Relaxed structures: Ti4Co2AgIn4

In Ti4Co2AgIn4, every Ag atom was replaced by Li, Cu or Au. Each began in the structure of Ti4Co2AgIn4, and the atoms and the lattice relaxed within its symmetry.

Ti4Co2AgIn4 (P2/m), relaxed in BEEF-vdW (VASP):
{"group": "P2/m", "cell": {"a": 7.336, "b": 3.108, "c": 8.79, "beta": 94.01}, "sites": [["Ag", "1b", 0, 0.5, 0], ["Co", "2n", 0.4251, 0.5, 0.3668], ["In", "2n", 0.04, 0.5, 0.3298], ["In", "2n", 0.337, 0.5, 0.8665], ["Ti", "2m", 0.3058, 0, 0.5613], ["Ti", "2m", 0.3237, 0, 0.1672]]}

Ti4Co2LiIn4 (P2/m), unstable to distortion according to a learned potential, relaxed in PBEsol (VASP):
{"group": "P2/m", "cell": {"a": 7.275, "b": 3.052, "c": 8.488, "beta": 91.44}, "sites": [["Co", "2n", 0.4275, 0.5, 0.3675], ["In", "2n", 0.0434, 0.5, 0.3247], ["In", "2n", 0.3278, 0.5, 0.8699], ["Li", "1b", 0, 0.5, 0], ["Ti", "2m", 0.3002, 0, 0.56], ["Ti", "2m", 0.3335, 0, 0.169]]}

Ti4Co2LiIn4 (P2/m), unstable to distortion according to a learned potential, relaxed in BEEF-vdW (VASP):
{"group": "P2/m", "cell": {"a": 7.415, "b": 3.101, "c": 8.649, "beta": 91.45}, "sites": [["Co", "2n", 0.4282, 0.5, 0.3676], ["In", "2n", 0.0432, 0.5, 0.3244], ["In", "2n", 0.3283, 0.5, 0.8712], ["Li", "1b", 0, 0.5, 0], ["Ti", "2m", 0.3023, 0, 0.5603], ["Ti", "2m", 0.3325, 0, 0.1693]]}

Ti4Co2CuIn4 (P2/m), relaxed in PBEsol (VASP):
{"group": "P2/m", "cell": {"a": 7.048, "b": 3.052, "c": 8.547, "beta": 94.36}, "sites": [["Co", "2n", 0.4262, 0.5, 0.3639], ["Cu", "1b", 0, 0.5, 0], ["In", "2n", 0.0396, 0.5, 0.3221], ["In", "2n", 0.3276, 0.5, 0.8668], ["Ti", "2m", 0.3007, 0, 0.5593], ["Ti", "2m", 0.3214, 0, 0.1604]]}

Ti4Co2CuIn4 (P2/m), relaxed in BEEF-vdW (VASP):
{"group": "P2/m", "cell": {"a": 7.208, "b": 3.1, "c": 8.713, "beta": 94.27}, "sites": [["Co", "2n", 0.426, 0.5, 0.3645], ["Cu", "1b", 0, 0.5, 0], ["In", "2n", 0.0393, 0.5, 0.3236], ["In", "2n", 0.3298, 0.5, 0.8676], ["Ti", "2m", 0.303, 0, 0.5602], ["Ti", "2m", 0.3206, 0, 0.1616]]}

Ti4Co2AuIn4 (P2/m), relaxed in PBEsol (VASP):
{"group": "P2/m", "cell": {"a": 7.097, "b": 3.061, "c": 8.659, "beta": 95.36}, "sites": [["Au", "1b", 0, 0.5, 0], ["Co", "2n", 0.4234, 0.5, 0.3652], ["In", "2n", 0.0378, 0.5, 0.3291], ["In", "2n", 0.3376, 0.5, 0.8636], ["Ti", "2m", 0.3045, 0, 0.5606], ["Ti", "2m", 0.3167, 0, 0.1623]]}

Ti4Co2AuIn4 (P2/m), relaxed in BEEF-vdW (VASP):
{"group": "P2/m", "cell": {"a": 7.258, "b": 3.114, "c": 8.826, "beta": 95.2}, "sites": [["Au", "1b", 0, 0.5, 0], ["Co", "2n", 0.4234, 0.5, 0.3658], ["In", "2n", 0.0381, 0.5, 0.3305], ["In", "2n", 0.339, 0.5, 0.8643], ["Ti", "2m", 0.3066, 0, 0.5616], ["Ti", "2m", 0.3175, 0, 0.1642]]}
